Relaxed point defects in CdHfSc4As6O24 (Imm2)

Each is one defect in a periodic cell, named by the atoms that it adds and removes. Nearby atoms may have rearranged, and its site needn't be the most stable one. Unless it was free, the lattice is the bulk crystal's, which may come from another functional.

One O vacancy (As12Cd2Hf2O47Sc8), relaxed in r2SCAN:
71
Lattice="-6.7749 -6.7755 0 6.7749 -6.7755 0 -3.3874 16.9387 9.2143" pbc="T T T"
As -6.352 -6.768 0.016
As 0.043 -6.782 0.006
Sc -3.399 -3.377 0.029
Sc 3.381 -3.397 0.05
O -1.238 -10.172 0.37
O 1.218 -10.201 0.351
O -1.246 -3.378 0.372
O 1.212 -3.349 0.368
O -1.201 -6.788 1.126
O 1.288 -6.781 1.117
O -0.854 0.007 1.182
Cd -3.405 -6.775 1.49
As -6.778 -3.41 1.541
As -0.014 -3.366 1.55
Cd -3.203 0 1.468
O -3.445 -4.612 1.916
O 3.407 -4.613 1.913
O -3.374 -2.163 1.911
O 3.335 -2.163 1.917
O -0.019 -4.636 2.646
O -6.779 -2.144 2.644
O 0.044 -2.117 2.674
O 0.059 2.118 2.668
Sc -0.006 -6.78 3.016
As -3.399 -3.384 3.063
As 3.382 -3.392 3.068
Sc -0.107 0.003 3.18
O 2.018 0.009 3.512
O -4.744 -0.012 3.599
O -2.117 -0.007 3.613
O 4.667 0.006 3.582
O -2.14 -3.39 4.197
O -4.646 3.36 4.201
O -2.131 3.39 4.193
O 2.132 3.415 4.212
As -3.448 -0.009 4.623
As 3.331 0.008 4.569
Sc -6.775 3.371 4.625
Sc -0.006 3.404 4.623
O -6.799 1.27 5.026
O -0.025 5.498 5.027
O -0.032 -1.266 5.065
O -0.034 1.274 5.064
O -3.461 5.543 5.744
O -3.404 -1.233 5.808
O -3.411 1.237 5.785
O -3.452 8.006 5.764
Sc 3.386 3.386 6.127
As -0.025 6.773 6.116
Sc -3.419 3.39 6.164
As -6.803 6.779 6.165
O -5.532 3.383 6.482
O -1.27 3.396 6.527
O 1.266 3.391 6.523
O -1.276 10.156 6.533
O -1.307 6.774 7.227
O 1.251 6.765 7.238
O -8.077 6.777 7.276
O -5.52 6.79 7.267
As 0.001 3.392 7.646
As 0.009 10.16 7.641
Hf -3.409 6.72 7.652
Hf 3.361 6.834 7.679
O -3.425 4.656 8.034
O -3.426 2.128 8.052
O -3.378 8.889 8.072
O -3.382 11.432 8.087
O -6.788 8.85 8.686
O 0.035 8.837 8.666
O -6.785 11.486 8.685
O 0.037 11.483 8.666
